Relaxed surfaces of ScPd3 (Pm-3m)

Miller indices refer to the conventional cell with roughly a = 4.0 Å. A slab's termination, or an adsorbate's site, needn't be the most stable one. Unless it was free, the lattice is the bulk crystal's, which may come from another functional.

A (221) slab (48 Pd and 16 Sc atoms), relaxed in r2SCAN:
64
Lattice="5.6199 0 0 0 16.8597 0 0 0 25.497" pbc="T T F"
Pd 0 15.883 7.565
Sc 2.81 15.856 7.7
Pd 1.4 13.572 8.147
Pd 4.22 13.572 8.147
Pd 1.426 5.12 8.22
Pd 4.194 5.12 8.22
Pd 0 2.79 8.805
Pd 2.81 11.246 8.788
Sc 2.81 2.864 8.866
Sc 0 11.25 8.923
Pd 1.416 0.514 9.37
Pd 4.204 0.514 9.37
Pd 1.408 8.926 9.436
Pd 4.212 8.926 9.436
Sc 2.81 6.542 10.109
Pd 0 6.601 10.084
Sc 0 14.988 10.099
Pd 2.81 14.997 10.133
Pd 1.401 4.22 10.776
Pd 4.219 4.22 10.776
Pd 1.405 12.644 10.775
Pd 4.214 12.644 10.775
Sc 0 1.881 11.426
Pd 2.81 1.864 11.41
Pd 0 10.289 11.432
Sc 2.81 10.291 11.374
Pd 1.408 7.957 12.086
Pd 4.212 7.957 12.086
Pd 1.404 16.398 12.09
Pd 4.216 16.398 12.09
Sc 0 5.632 12.694
Pd 0 14.05 12.742
Pd 2.81 5.619 12.755
Sc 2.81 14.038 12.803
Pd 1.406 3.272 13.407
Pd 4.214 3.272 13.407
Pd 1.402 11.713 13.411
Pd 4.218 11.713 13.411
Pd 0 0.946 14.087
Sc 2.81 0.929 14.071
Sc 0 9.379 14.123
Pd 2.81 9.38 14.065
Pd 1.404 7.025 14.722
Pd 4.215 7.025 14.722
Pd 1.409 15.449 14.721
Pd 4.211 15.449 14.721
Pd 0 4.672 15.364
Sc 2.81 4.681 15.398
Sc 0 13.127 15.388
Pd 2.81 13.068 15.413
Pd 1.394 2.295 16.127
Pd 4.226 2.295 16.127
Pd 1.402 10.743 16.061
Pd 4.218 10.743 16.061
Sc 2.81 8.42 16.574
Sc 0 16.806 16.631
Pd 2.81 0.019 16.692
Pd 0 8.423 16.709
Pd 1.384 14.55 17.277
Pd 4.236 14.55 17.277
Pd 1.41 6.098 17.35
Pd 4.21 6.098 17.35
Sc 0 3.813 17.797
Pd 2.81 3.787 17.932

A (111) slab with H added as an adsorbate (1 H, 12 Pd and 4 Sc atoms), relaxed in RPBE with the first 8 atoms held:
17
Lattice="5.7213 0 0 2.8607 4.9548 0 0 0 21.9072" pbc="T T F"
Pd 4.293 2.478 6.207
Pd 7.15 2.478 6.207
Pd 5.721 4.953 6.207
Sc 0 0 6.378
Pd 1.433 0.828 8.544
Pd 4.288 0.828 8.544
Pd 2.861 3.3 8.544
Sc 5.721 3.303 8.452
Pd 5.72 1.657 10.866
Pd 4.295 4.126 10.866
Pd 7.147 4.126 10.866
Sc 2.86 1.651 10.958
Sc 0 0 13.038
Pd 2.861 0.002 13.229
Pd 1.433 2.477 13.229
Pd 4.289 2.476 13.23
H 2.86 1.651 14.076

A (111) slab with H added as an adsorbate (1 H, 12 Pd and 4 Sc atoms), relaxed in RPBE with the first 8 atoms held:
17
Lattice="5.7213 0 0 2.8607 4.9548 0 0 0 21.9072" pbc="T T F"
Pd 4.293 2.478 6.207
Pd 7.15 2.478 6.207
Pd 5.721 4.953 6.207
Sc 0 0 6.378
Pd 1.433 0.828 8.544
Pd 4.288 0.828 8.544
Pd 2.861 3.3 8.544
Sc 5.721 3.303 8.452
Pd 5.719 1.662 10.857
Pd 4.284 4.134 10.88
Pd 7.142 4.126 10.857
Sc 2.868 1.648 10.953
Sc 5.704 0.012 13.045
Pd 1.444 2.472 13.183
Pd 4.294 2.488 13.218
Pd 5.716 4.951 13.216
H 3.859 1.078 14.21
